Relaxed point defects in Mg2GaSbN4 (Pmn21)

Each is one defect in a periodic cell, named by the atoms that it adds and removes. Nearby atoms may have rearranged, and its site needn't be the most stable one. Unless it was free, the lattice is the bulk crystal's, which may come from another functional.

One interstitial Co atom (CoGa8Mg16N32Sb8, charge -1), loosely relaxed in r2SCAN:
65
Lattice="6.5499 5.8716 -5.3396 6.5499 -5.8716 -5.3396 -6.5499 5.8716 -5.3396" pbc="T T T"
Mg 4.938 4.926 -13.36
N 6.545 3.809 -12.715
N 3.298 3.886 -12.719
N 4.907 6.905 -12.745
Mg 1.653 0.868 -10.763
Ga 3.441 4.01 -10.793
Mg 11.471 0.94 -10.672
Mg 4.898 0.988 -10.663
Sb 6.587 3.838 -10.716
Mg 1.67 6.839 -10.66
Mg 4.912 6.85 -10.659
Mg 8.183 0.956 -10.642
N 3.264 2.073 -10.063
N 5.024 4.862 -10.096
N 0.03 1.829 -9.979
N 6.547 1.995 -9.98
N 9.83 2.04 -10.026
N 2.043 5.005 -9.983
N -0.013 7.856 -9.989
N 3.29 7.951 -10.026
Co 1.514 3.144 -9.774
Mg 4.814 -0.918 -8.057
Mg 1.622 -0.971 -8.016
Mg 8.148 -0.973 -7.954
Ga 0.017 1.967 -8.018
Ga 6.513 1.983 -8.027
Sb 9.815 2.002 -8.023
Sb 3.178 2.069 -8.017
Mg -1.648 4.901 -8.004
Mg 1.682 4.929 -7.95
Mg 4.904 4.896 -8.012
Ga -0.007 7.841 -8.033
Sb 3.257 7.868 -8.035
N 4.867 1.066 -7.454
N 6.428 -2.012 -7.44
N 8.151 1.04 -7.424
N 6.548 3.822 -7.355
N -1.635 6.903 -7.416
N 1.607 6.925 -7.381
N 4.91 6.894 -7.427
N 3.239 -2.023 -7.32
N 1.613 0.976 -7.345
N -0.004 3.833 -7.339
N -3.284 3.858 -7.316
N 3.315 3.888 -7.216
Ga 3.182 -1.994 -5.375
Sb 6.284 -1.943 -5.427
Mg 4.862 1.013 -5.369
Sb 6.539 3.847 -5.359
Ga -3.273 3.888 -5.366
Mg 1.623 0.958 -5.28
Sb -0.019 3.877 -5.337
Ga 3.265 3.903 -5.297
N 4.676 -0.947 -4.761
N -4.9 4.805 -4.764
N -1.681 4.872 -4.781
N 1.631 -1.045 -4.74
N 3.251 2.064 -4.675
N 1.631 4.848 -4.714
N 4.908 4.832 -4.74
N -0.012 2.022 -4.633
Mg 1.632 -0.99 -2.675
Ga -0.03 1.993 -2.691
Sb 3.275 2.012 -2.693
N 1.613 1.02 -2.145

One interstitial Co atom (CoGa8Mg16N32Sb8, atomic moments summing to 1 μB), loosely relaxed in r2SCAN:
65
Lattice="6.5499 5.8716 -5.3396 6.5499 -5.8716 -5.3396 -6.5499 5.8716 -5.3396" pbc="T T T"
Mg 4.941 4.925 -13.372
N 4.904 6.904 -12.755
N 6.542 3.815 -12.707
N 3.293 3.888 -12.732
Ga 3.474 4.023 -10.828
Mg 1.605 0.887 -10.747
Mg 11.44 0.929 -10.673
Mg 4.883 0.989 -10.67
Sb 6.597 3.843 -10.713
Mg 1.66 6.871 -10.666
Mg 4.91 6.86 -10.67
Mg 8.168 0.969 -10.631
N 5.021 4.871 -10.102
N -0.02 1.922 -9.981
N 6.523 2.003 -9.974
N 9.819 2.04 -10.024
N 3.226 2.068 -10.037
N -0.014 7.859 -9.98
N 3.287 7.954 -10.023
N 2.013 5.035 -9.931
Co 1.617 3.27 -9.764
Mg 4.827 -0.935 -8.064
Mg 1.621 -0.979 -8.019
Mg 8.152 -0.972 -7.989
Ga -0.002 1.982 -8.005
Sb 3.216 2.023 -7.987
Ga 6.521 1.979 -8.022
Sb 9.811 2.005 -8.023
Mg -1.645 4.897 -7.991
Mg 4.898 4.887 -8.01
Ga -0.011 7.849 -8.026
Sb 3.256 7.879 -8.031
Mg 1.677 4.958 -7.862
N 6.446 -2.044 -7.465
N 1.599 0.984 -7.38
N 4.892 1.035 -7.432
N 8.154 1.028 -7.426
N 6.543 3.815 -7.358
N -1.642 6.903 -7.421
N 4.901 6.888 -7.426
N 1.607 6.951 -7.365
N 3.248 -2.013 -7.314
N -0.004 3.833 -7.337
N -3.285 3.859 -7.315
N 3.307 3.859 -7.23
Sb 6.311 -2.017 -5.477
Ga 3.201 -1.999 -5.37
Sb 6.534 3.841 -5.364
Ga -3.285 3.896 -5.368
Mg 1.618 0.956 -5.304
Mg 4.885 0.98 -5.343
Sb -0.025 3.872 -5.341
Ga 3.268 3.883 -5.304
N 4.764 -1.011 -4.755
N -4.917 4.818 -4.767
N 4.903 4.827 -4.75
N -1.68 4.871 -4.787
N 1.646 -1.04 -4.74
N 3.256 2.039 -4.68
N 1.63 4.843 -4.742
N -0.011 2.015 -4.65
Mg 1.629 -0.989 -2.666
Ga -0.035 1.957 -2.715
Sb 3.266 2.004 -2.696
N 1.606 1.022 -2.128

One interstitial Co atom (CoGa8Mg16N32Sb8, charge +2, atomic moments summing to 2.8 μB), loosely relaxed in r2SCAN:
65
Lattice="6.5499 5.8716 -5.3396 6.5499 -5.8716 -5.3396 -6.5499 5.8716 -5.3396" pbc="T T T"
Mg 4.907 4.906 -13.337
N 4.914 6.9 -12.777
N 6.53 3.811 -12.683
N 3.243 3.803 -12.647
Co 1.691 2.841 -11.734
Mg 8.182 0.99 -10.668
Mg 11.45 0.974 -10.661
Sb 6.57 3.862 -10.689
Mg 1.636 6.857 -10.675
Mg 4.923 6.87 -10.689
Mg 4.907 0.981 -10.649
Ga 3.398 4.001 -10.575
Mg 1.617 0.794 -10.452
Sb -0.158 3.964 -10.54
N 3.217 2.092 -10.072
N 1.628 4.844 -10.107
N 4.966 4.901 -10.059
N 0.002 2.042 -9.999
N 6.538 2.021 -9.973
N 9.825 2.067 -10.017
N -0.021 7.847 -9.971
N 3.286 7.897 -10.013
Mg 8.188 -0.899 -8.059
Mg 1.646 -1.02 -7.959
Mg 4.926 -0.985 -8.012
Ga -0.011 1.968 -8.016
Sb 3.269 2.014 -8.034
Ga 6.556 1.998 -8.031
Sb 9.815 2.026 -8.022
Mg 1.642 4.913 -7.984
Mg 4.931 4.906 -7.964
Ga 0.042 7.844 -8.022
Sb 3.276 7.873 -8.02
Mg -1.665 4.899 -7.926
N 1.623 1.007 -7.484
N 4.922 1.022 -7.484
N 8.173 1.042 -7.423
N -0.001 3.814 -7.384
N -1.568 6.884 -7.398
N 1.641 6.899 -7.414
N 4.923 6.894 -7.41
N 6.605 -2.079 -7.259
N 3.308 -2.02 -7.288
N 6.552 3.823 -7.335
N -3.293 3.866 -7.282
N 3.277 3.866 -7.339
Mg 1.627 0.971 -5.38
Mg 4.915 0.992 -5.407
Sb 0.002 3.881 -5.38
Ga 3.274 3.924 -5.388
Ga 3.22 -1.981 -5.344
Sb 6.532 3.825 -5.341
Ga -3.272 3.853 -5.338
N 3.279 2.055 -4.774
N -1.649 4.836 -4.758
N 1.649 4.854 -4.782
N 1.634 -0.999 -4.737
N 4.775 -0.944 -4.686
N 0.013 2.026 -4.665
N -4.907 4.734 -4.696
N 4.896 4.838 -4.747
Sb 3.419 1.945 -2.813
Ga -0.083 1.951 -2.75
Mg 1.631 -0.965 -2.633
N 1.671 1.102 -2.047

One interstitial P atom (Ga8Mg16N32PSb8, charge -3), loosely relaxed in r2SCAN:
65
Lattice="6.5499 5.8716 -5.3396 6.5499 -5.8716 -5.3396 -6.5499 5.8716 -5.3396" pbc="T T T"
P 7.186 5.205 -15.165
Mg 5.055 4.883 -13.31
N 4.927 6.954 -12.774
N 3.277 3.9 -12.671
N 6.556 3.747 -12.419
Mg 4.83 0.926 -10.652
Mg 8.244 0.919 -10.68
Mg 1.725 1.197 -10.747
Ga 3.282 4.011 -10.731
Mg 4.885 6.898 -10.703
Mg 11.611 0.874 -10.609
Mg 1.575 6.925 -10.615
Sb 6.527 3.81 -10.371
N 4.818 4.973 -10.172
N 6.551 1.785 -10.089
N 1.645 4.93 -10.13
N 9.866 2.015 -9.995
N 0.041 2.176 -10
N 3.334 2.215 -10.025
N 3.248 7.975 -10.009
N 2.352 -0.59 -9.774
N -0.108 7.657 -9.749
N 6.533 3.817 -8.261
Ga 6.518 1.902 -8.154
Mg 4.847 -0.984 -8.07
Ga 0.004 2.008 -8.067
Mg 1.62 4.913 -8.053
Mg 4.864 4.924 -8.087
Mg 8.197 -0.945 -8.006
Sb 3.254 2.025 -8.047
Sb 9.801 2.018 -8.004
Mg -1.68 4.919 -7.979
Sb 3.292 7.855 -8.002
Ga -0.012 7.851 -7.855
Mg 1.658 -0.967 -7.636
N 4.874 0.983 -7.455
N 6.535 -1.994 -7.372
N 8.153 1.042 -7.388
N -0.019 3.856 -7.381
N -1.716 6.877 -7.367
N 1.686 6.853 -7.394
N 4.953 6.893 -7.4
N 1.604 1.137 -7.348
N -3.332 3.881 -7.271
N 3.233 3.881 -7.335
N 3.337 -2.078 -7.248
Sb 6.023 3.461 -5.534
Sb 6.532 -1.885 -5.371
Sb 0.018 3.855 -5.384
Ga 3.149 3.887 -5.378
Ga 3.294 -2.024 -5.323
Mg 4.834 0.91 -5.326
Mg 1.604 0.991 -5.297
Ga -3.207 3.956 -5.309
N 1.747 -0.979 -4.877
N -1.556 4.817 -4.775
N 4.857 -1.027 -4.717
N 3.228 2.042 -4.7
N 1.603 4.823 -4.736
N 4.607 4.8 -4.662
N -0.031 2.018 -4.628
Mg 1.629 -0.928 -2.73
Ga -0.014 2.013 -2.67
Sb 3.285 2.053 -2.708
N 1.625 1.079 -2.125

One interstitial P atom (Ga8Mg16N32PSb8, charge -1), loosely relaxed in r2SCAN:
65
Lattice="6.5499 5.8716 -5.3396 6.5499 -5.8716 -5.3396 -6.5499 5.8716 -5.3396" pbc="T T T"
Mg 4.878 4.926 -13.28
N 4.956 6.971 -12.78
N 6.513 3.811 -12.725
N 3.197 3.872 -12.601
Mg 11.303 0.852 -10.695
Mg 1.612 0.984 -10.67
Mg 4.892 0.956 -10.663
Sb 6.567 3.826 -10.734
Mg 4.906 6.836 -10.672
Mg 1.708 6.995 -10.707
Ga 3.376 3.924 -10.634
Mg 8.102 0.982 -10.545
N -0.146 1.82 -10.112
N 5.009 4.842 -10.15
N 3.317 8.03 -10.06
N 9.753 2.017 -10.012
N 3.246 2.079 -10.007
N 0.013 7.961 -10.011
N 6.484 2.012 -9.934
N 2.38 5.222 -9.672
P 0.78 5.066 -9.463
Ga 0.026 2.06 -8.176
N 0.281 4.077 -8.191
Mg 8.113 -1.017 -8.08
Mg -1.629 4.917 -8.119
Mg 4.876 4.876 -8.083
Ga -0.01 7.832 -8.058
Sb 3.22 7.863 -8.073
Mg 1.589 -0.962 -8.031
Mg 4.82 -0.974 -8.028
Sb 3.286 1.985 -8.003
Ga 6.518 1.997 -7.986
Sb 9.826 2.026 -8.025
Sb -3.301 7.862 -7.965
N 6.438 -2.138 -7.543
N 1.593 1.057 -7.45
N 3.197 -2.036 -7.355
N 4.928 0.999 -7.396
N 8.169 1.005 -7.444
N 6.554 3.851 -7.36
N 4.824 6.841 -7.427
N -1.637 6.892 -7.42
N -3.241 3.887 -7.324
Mg 1.872 4.969 -7.254
N 1.594 7.002 -7.286
N 3.434 3.749 -7.162
Sb 6.188 -2.239 -5.583
Ga 3.112 -2.043 -5.417
Sb -0.148 3.71 -5.44
Sb 6.519 3.931 -5.359
Ga -3.28 3.983 -5.353
Mg 1.614 0.945 -5.333
Mg 4.965 0.903 -5.293
Ga 3.31 3.771 -5.234
N 4.643 -1.116 -4.881
N 1.63 4.788 -4.886
N 1.605 -1.048 -4.767
N -4.926 4.889 -4.765
N 4.853 4.811 -4.67
N -1.704 4.89 -4.703
N -0.004 1.879 -4.562
N 3.281 1.958 -4.615
Mg 1.645 -0.979 -2.68
Ga -0.047 1.848 -2.703
N 1.621 0.992 -2.048

One interstitial P atom (Ga8Mg16N32PSb8, charge +1), loosely relaxed in r2SCAN:
65
Lattice="6.5499 5.8716 -5.3396 6.5499 -5.8716 -5.3396 -6.5499 5.8716 -5.3396" pbc="T T T"
Mg 4.9 4.874 -13.345
N 6.523 3.818 -12.688
N 4.839 6.809 -12.708
N 3.219 3.88 -12.623
Mg 1.656 1.002 -10.789
Mg 4.981 0.978 -10.745
Ga 3.297 3.842 -10.677
Sb 6.525 3.846 -10.686
Mg 8.219 1.097 -10.649
Mg 11.586 1.1 -10.644
Mg 4.751 6.737 -10.626
Mg 1.599 6.795 -10.596
N 0.116 2.476 -10.288
N 3.346 1.981 -10.154
N 4.876 4.798 -10.054
N 6.561 2.005 -9.958
N 9.896 2.057 -10.018
N -0.022 7.891 -9.991
N 3.232 7.925 -10.005
N 1.623 4.666 -9.746
P 1.001 3.22 -9.052
N 6.529 -2.125 -8.215
Mg 4.786 -0.879 -8.185
Mg 8.233 -0.94 -8.127
Sb 3.128 2.037 -8.12
Mg 1.634 -1.026 -8.002
Ga 6.495 1.961 -8.007
Sb 9.82 1.987 -8.026
Mg -1.623 4.862 -8.016
Mg 4.933 4.86 -7.974
Sb -3.248 7.882 -7.992
Ga -0.002 7.868 -8.046
Sb 3.301 7.902 -8.011
N 0.079 3.66 -7.69
N 4.834 1.055 -7.491
N -1.594 6.889 -7.464
N 4.963 6.89 -7.452
N 8.166 0.994 -7.409
Mg 1.722 5.011 -7.398
N 1.636 7.014 -7.38
N 3.323 -2.001 -7.303
N 1.693 0.859 -7.286
N -3.253 3.822 -7.323
N 3.361 3.831 -7.257
N 6.574 3.799 -7.342
Ga -0.004 1.76 -7.142
Sb 6.363 -1.461 -5.775
Mg 4.837 1.065 -5.384
Ga -3.314 3.877 -5.404
Ga 3.376 3.903 -5.351
Sb 6.567 3.879 -5.359
Ga 3.246 -1.966 -5.336
Mg 1.792 0.856 -5.234
N -0.015 1.864 -5.041
N -1.707 4.873 -4.952
N 1.69 4.924 -5.019
Sb -0.01 3.863 -4.9
N -4.896 4.885 -4.773
N 1.612 -1.1 -4.715
N 4.731 -0.909 -4.73
N 4.958 4.924 -4.75
N 3.257 2.133 -4.625
Ga 0.014 1.834 -2.832
Mg 1.659 -1.041 -2.662
N 1.629 0.98 -2.197

One interstitial P atom (Ga8Mg16N32PSb8, charge +3), loosely relaxed in r2SCAN:
65
Lattice="6.5499 5.8716 -5.3396 6.5499 -5.8716 -5.3396 -6.5499 5.8716 -5.3396" pbc="T T T"
Mg 4.965 4.951 -13.413
Sb 3.276 7.929 -13.323
N 3.276 3.762 -13.087
N 4.935 6.907 -12.805
N 6.501 3.842 -12.682
Ga 3.276 3.595 -11.188
Mg 1.596 0.902 -10.713
Mg 4.955 0.903 -10.712
Sb 0.028 3.859 -10.693
Sb 6.523 3.859 -10.694
Mg 1.668 6.884 -10.72
Mg 4.883 6.884 -10.719
Mg 8.185 1.107 -10.566
Mg 11.466 1.107 -10.568
Sb 0.102 9.656 -10.641
N 1.927 4.803 -10.298
N 4.624 4.803 -10.298
N 3.275 1.942 -10.23
N 0.063 2.047 -9.96
N 6.488 2.047 -9.959
N 9.826 2.119 -9.963
N 3.275 7.984 -10.043
N 0.006 7.821 -9.946
P 3.275 5.07 -9.208
Sb 3.276 1.973 -8.224
Mg 8.136 -0.921 -8.074
Mg 1.655 -0.975 -7.955
Mg 4.896 -0.976 -7.954
Ga 0.019 2.001 -8.023
Ga 6.533 2 -8.023
Mg -1.604 4.863 -8.025
Ga -0.001 7.842 -7.995
Sb 3.276 7.847 -8.035
N 3.275 4.003 -7.9
N 8.167 1.035 -7.466
N 1.659 1.072 -7.491
N 4.893 1.072 -7.49
N -1.597 6.844 -7.443
N 3.276 -2.031 -7.308
N 6.601 -2.031 -7.341
N -0.016 3.792 -7.294
N 6.569 3.792 -7.294
N -3.274 3.91 -7.289
N 1.604 6.988 -7.313
N 4.948 6.987 -7.315
Mg 1.6 4.974 -7.191
Mg 4.954 4.973 -7.195
Ga 3.276 -1.973 -5.382
Mg 1.62 0.97 -5.416
Mg 4.932 0.97 -5.416
Sb -0.104 3.782 -5.301
Ga -3.274 3.939 -5.335
N 1.628 4.855 -4.936
N 4.921 4.855 -4.936
N 1.601 -1.005 -4.782
N 4.95 -1.005 -4.781
N 3.276 1.97 -4.774
Ga 3.275 3.863 -4.806
N -4.9 4.844 -4.694
N -1.649 4.845 -4.693
N -0.004 1.949 -4.605
Sb 3.276 1.77 -2.788
Mg 1.606 -1.01 -2.686
Ga 0.003 1.97 -2.656
N 1.599 0.972 -2.104

One interstitial P atom (Ga8Mg16N32PSb8, charge +5), loosely relaxed in r2SCAN:
65
Lattice="6.5499 5.8716 -5.3396 6.5499 -5.8716 -5.3396 -6.5499 5.8716 -5.3396" pbc="T T T"
Mg 4.901 4.874 -13.293
Sb 3.265 7.902 -13.293
N 4.907 6.87 -12.767
N 6.531 3.792 -12.698
N 3.27 3.815 -12.621
Mg 4.882 0.97 -10.669
Sb 0.098 3.842 -10.737
Sb 6.509 3.848 -10.705
Ga 3.255 3.886 -10.708
Mg 4.865 6.841 -10.667
Mg 8.166 1.012 -10.612
Mg 1.689 6.847 -10.63
Sb -0.052 9.692 -10.562
Mg 11.337 0.983 -10.522
N 0.259 1.77 -10.091
N 1.686 4.808 -10.075
N 4.858 4.807 -10.075
N 3.275 8.009 -9.986
N 3.082 1.884 -9.901
N 6.483 2.044 -9.904
N 9.799 2.092 -9.943
N 0.079 7.88 -9.902
P 1.675 1.013 -9.604
Sb -3.211 7.876 -8.055
Mg 4.979 -0.941 -7.989
Mg 8.231 -0.933 -7.989
Ga 6.626 2.053 -7.965
Mg -1.591 4.896 -7.995
Mg 1.67 4.93 -7.998
Mg 4.913 4.925 -8.01
Sb 3.333 7.878 -7.988
N 1.642 1.023 -7.903
Ga 0.05 7.819 -7.948
Ga -0.107 2.02 -7.778
Sb 3.453 2.078 -7.83
Mg 1.685 -1.043 -7.589
N 6.612 -2.031 -7.37
N 8.184 1.057 -7.369
N 0.056 3.842 -7.38
N -1.601 6.88 -7.413
N 1.693 6.901 -7.372
N 5.07 6.921 -7.352
N 3.393 -2.025 -7.299
N 5.031 1.047 -7.338
N -3.226 3.886 -7.258
N 3.3 3.915 -7.265
N 6.641 3.993 -7.224
Ga 3.355 -2.015 -5.37
Sb 0.032 3.964 -5.378
Mg 4.997 0.915 -5.25
Ga 3.28 3.934 -5.3
Ga -3.17 3.966 -5.333
N 1.671 -1.039 -4.973
Mg 1.638 0.988 -4.846
N -0.053 2.078 -4.803
N -4.901 5.295 -4.816
N 4.998 -1.132 -4.735
N 3.369 2.076 -4.739
N -1.6 4.902 -4.723
N 1.679 4.878 -4.732
N 4.916 4.876 -4.704
Mg 1.793 -1.099 -2.885
Ga -0.024 2.142 -2.888
N 1.612 0.982 -2.585
Mg 0.444 0.339 -1.127

One interstitial P atom (Ga8Mg16N32PSb8, charge -2, atomic moments summing to 0.6 μB), loosely relaxed in r2SCAN:
65
Lattice="6.5499 5.8716 -5.3396 6.5499 -5.8716 -5.3396 -6.5499 5.8716 -5.3396" pbc="T T T"
P 7.275 5.149 -14.999
Mg 4.992 4.891 -13.264
N 4.92 6.956 -12.774
N 3.249 3.886 -12.665
N 6.523 3.747 -12.447
Mg 4.843 0.932 -10.668
Mg 8.226 0.925 -10.699
Mg 1.723 1.208 -10.746
Ga 3.261 3.999 -10.726
Mg 4.885 6.898 -10.705
Mg 11.526 0.899 -10.608
Mg 1.569 6.908 -10.621
Sb 6.501 3.807 -10.386
N 4.801 4.967 -10.192
N 6.544 1.794 -10.102
N 1.625 4.907 -10.12
N 9.836 2.02 -9.991
N 0.018 2.118 -10.014
N 3.329 2.197 -10.02
N 3.242 7.971 -10.023
N 2.351 -0.624 -9.784
N -0.109 7.693 -9.781
N 6.555 3.835 -8.295
Ga 6.528 1.913 -8.164
Mg 4.862 -0.975 -8.071
Ga 0.004 1.999 -8.065
Mg 4.873 4.93 -8.105
Mg 8.183 -0.946 -8.011
Sb 3.267 2.037 -8.036
Sb 9.791 2.016 -8
Mg -1.666 4.914 -7.982
Mg 1.628 4.911 -8.044
Sb 3.286 7.862 -8.018
Ga -0.02 7.853 -7.878
N 6.534 -2.008 -7.373
Mg 1.66 -0.944 -7.354
N 4.889 1 -7.447
N 8.146 1.042 -7.39
N -0.012 3.848 -7.386
N -1.713 6.875 -7.384
N 1.673 6.865 -7.416
N 4.939 6.89 -7.399
N 3.35 -2.075 -7.258
N 1.615 1.158 -7.337
N -3.333 3.887 -7.291
N 3.257 3.893 -7.325
Sb 6.064 3.499 -5.55
Sb 6.529 -1.921 -5.376
Sb 0.027 3.857 -5.39
Ga 3.172 3.904 -5.365
Ga 3.314 -2.037 -5.325
Mg 4.84 0.906 -5.322
Mg 1.607 1.039 -5.283
Ga -3.175 3.927 -5.341
N 1.736 -0.966 -4.984
N -1.556 4.821 -4.787
N 4.869 -1.041 -4.718
N 3.244 2.056 -4.694
N 1.613 4.832 -4.744
N 4.661 4.807 -4.651
N -0.038 2.024 -4.624
Mg 1.655 -0.927 -2.803
Ga -0.025 2.007 -2.67
Sb 3.278 2.046 -2.704
N 1.617 1.053 -2.125

One interstitial P atom (Ga8Mg16N32PSb8, atomic moments summing to 0.6 μB), loosely relaxed in r2SCAN:
65
Lattice="6.5499 5.8716 -5.3396 6.5499 -5.8716 -5.3396 -6.5499 5.8716 -5.3396" pbc="T T T"
Mg 4.942 4.897 -13.364
N 4.967 6.886 -12.781
N 6.509 3.776 -12.619
N 3.284 3.899 -12.646
Mg 1.553 1.269 -10.76
Mg 4.867 0.942 -10.655
Mg 8.182 0.95 -10.699
Mg 11.491 0.972 -10.674
Ga 3.28 3.996 -10.698
Mg 5.014 6.793 -10.689
Mg 1.657 6.891 -10.684
Sb 6.52 3.809 -10.634
N 9.822 2.012 -10.07
N 3.273 2.192 -10.051
N 1.632 4.919 -10.124
N 4.929 4.859 -10.058
N -0.066 2.138 -9.981
N 3.368 7.792 -10.03
N 0.024 7.922 -9.966
N 6.543 1.96 -9.945
P 2.658 -0.68 -9.8
N 0.974 -0.606 -9.747
Mg 4.873 -0.966 -8.057
Sb 9.854 1.929 -8.092
Sb 3.269 1.986 -8.058
Mg 8.192 -0.967 -8.011
Ga 0.026 2.002 -8.044
Ga 6.563 1.968 -8.001
Mg -1.584 4.912 -8.007
Mg 1.685 4.9 -8.045
Mg 4.932 4.907 -7.985
Ga 0.013 7.847 -8.004
Sb -3.237 7.914 -8.011
Sb 3.303 7.859 -8.022
Mg 1.565 -0.912 -7.623
N 6.538 -2.021 -7.371
N 4.934 1.035 -7.427
N 8.195 1.025 -7.427
N -3.194 3.785 -7.408
N 0.057 3.837 -7.388
N -1.614 6.897 -7.411
N 1.641 6.887 -7.449
N 4.961 6.901 -7.418
N 3.28 -2.055 -7.267
N 1.619 1.127 -7.308
N 3.305 3.846 -7.336
N 6.601 3.837 -7.33
Ga -2.9 3.625 -5.526
Sb 6.523 -1.91 -5.376
Sb 0.175 3.831 -5.398
Ga 3.273 3.874 -5.393
Ga 3.297 -2.009 -5.323
Mg 4.919 0.999 -5.338
Sb 6.413 3.89 -5.34
Mg 1.684 0.977 -5.243
N 1.647 -1.057 -4.78
N 4.873 -0.972 -4.754
N -1.419 4.787 -4.811
N 1.739 4.853 -4.753
N 4.788 4.853 -4.767
N 3.311 2.062 -4.662
N 0.047 2.003 -4.637
Mg 1.702 -0.98 -2.651
Ga 0.002 2.009 -2.698
N 1.645 1.043 -2.121

One interstitial P atom (Ga8Mg16N32PSb8, charge +2, atomic moments summing to 0.6 μB), loosely relaxed in r2SCAN:
65
Lattice="6.5499 5.8716 -5.3396 6.5499 -5.8716 -5.3396 -6.5499 5.8716 -5.3396" pbc="T T T"
Mg 4.901 4.87 -13.344
N 6.525 3.825 -12.684
N 4.849 6.809 -12.712
N 3.22 3.867 -12.613
Mg 1.651 0.983 -10.777
Mg 4.952 0.989 -10.735
Mg 11.566 1.081 -10.653
Ga 3.308 3.838 -10.674
Sb 6.525 3.849 -10.686
Mg 8.206 1.098 -10.647
Mg 4.754 6.737 -10.625
Mg 1.605 6.817 -10.606
N 0.12 2.465 -10.312
N 3.294 1.994 -10.067
N 4.872 4.797 -10.052
N 6.542 2.007 -9.957
N 9.889 2.056 -10.023
N -0.012 7.893 -9.976
N 3.239 7.926 -10.006
N 1.636 4.639 -9.759
P 0.916 3.279 -9.114
N 6.522 -2.124 -8.168
Mg 4.755 -0.891 -8.201
Mg 8.258 -0.933 -8.129
Mg 1.625 -1.013 -8.008
Sb 3.254 1.997 -8.048
Ga 6.541 1.966 -8.008
Sb 9.833 1.992 -8.032
Mg -1.633 4.878 -8.026
Mg 4.932 4.862 -7.975
Sb -3.257 7.88 -8.003
Ga -0.003 7.874 -8.032
Sb 3.288 7.902 -8.012
N 0.089 3.657 -7.734
N -1.609 6.895 -7.455
N 4.951 6.888 -7.453
N 4.905 1.015 -7.449
N 8.188 0.995 -7.412
Mg 1.716 5.002 -7.377
N 1.631 7.002 -7.38
N 3.308 -1.999 -7.306
N 1.697 0.92 -7.346
N -3.246 3.827 -7.328
N 3.347 3.815 -7.267
N 6.572 3.797 -7.343
Ga -0.016 1.778 -7.143
Sb 6.359 -1.444 -5.841
Ga -3.321 3.871 -5.41
Sb 6.568 3.873 -5.359
Ga 3.24 -1.972 -5.344
Mg 1.789 0.866 -5.259
Mg 4.864 1.058 -5.337
Ga 3.375 3.896 -5.346
N -0.01 1.881 -5.048
N -1.711 4.876 -4.952
N 1.686 4.914 -5.018
Sb -0.016 3.873 -4.853
N 4.75 -0.934 -4.752
N -4.898 4.88 -4.774
N 4.95 4.913 -4.755
N 1.612 -1.085 -4.731
N 3.259 2.122 -4.638
Ga 0.009 1.82 -2.809
Mg 1.659 -1.039 -2.669
N 1.627 0.98 -2.186

One interstitial P atom (Ga8Mg16N32PSb8, charge +4, atomic moments summing to 0.7 μB), loosely relaxed in r2SCAN:
65
Lattice="6.5499 5.8716 -5.3396 6.5499 -5.8716 -5.3396 -6.5499 5.8716 -5.3396" pbc="T T T"
Mg 4.876 4.881 -13.334
N 4.894 6.891 -12.808
N 6.517 3.794 -12.748
N 3.237 3.833 -12.644
Sb 6.502 3.872 -10.753
Mg 4.845 1.001 -10.655
Ga 3.251 3.939 -10.721
Mg 1.623 6.856 -10.651
Mg 4.824 6.882 -10.703
Mg 8.126 1.016 -10.63
Mg 11.302 0.966 -10.54
Sb -0.087 9.561 -10.536
N 1.852 -0.382 -10.18
N 0.275 1.826 -10.074
N 1.657 4.837 -10.098
N 4.86 4.859 -10.111
N 9.767 2.089 -9.973
N 3.212 8.045 -10.01
N 3.137 2.065 -9.867
N 6.462 2.068 -9.938
N -0.079 7.688 -9.914
P 1.769 1.136 -9.629
Mg 4.932 -0.938 -8.015
Mg 8.19 -0.923 -8.004
Sb 9.787 2.043 -7.981
Ga 6.596 2.072 -7.994
Mg -1.636 4.907 -8.005
Mg 1.631 4.949 -8.019
Mg 4.905 4.951 -8.026
Ga -0.016 7.79 -7.978
Sb 3.285 7.888 -8.009
Mg 1.643 -1.043 -7.914
N 1.663 1.089 -7.922
Ga -0.117 2.04 -7.878
Sb 3.453 2.145 -7.793
N 6.568 -2.018 -7.384
N 5.002 1.049 -7.365
N 8.157 1.066 -7.395
N 0.019 3.854 -7.397
N -1.674 6.885 -7.392
N 1.649 6.911 -7.384
N 3.317 -2.002 -7.337
N -3.263 3.894 -7.275
N 3.27 3.982 -7.258
N 5.019 6.937 -7.346
N 6.578 3.96 -7.245
Ga 3.281 -2.012 -5.407
Sb 6.611 -2.001 -5.411
Sb -0.005 3.957 -5.392
Mg 4.873 0.851 -5.288
Ga -3.224 4.034 -5.349
Ga 3.24 3.964 -5.298
N 1.639 -1.044 -4.923
Mg 1.569 0.977 -4.869
N -0.104 2.086 -4.779
N 3.284 2.081 -4.756
N 4.933 -1.166 -4.746
N -1.617 4.917 -4.743
N 1.628 4.888 -4.74
N 4.877 4.854 -4.735
Mg 1.729 -1.107 -2.869
Ga -0.066 2.124 -2.857
Sb 3.28 2.008 -2.722
N 1.554 0.98 -2.553
Mg 0.468 0.266 -1.03
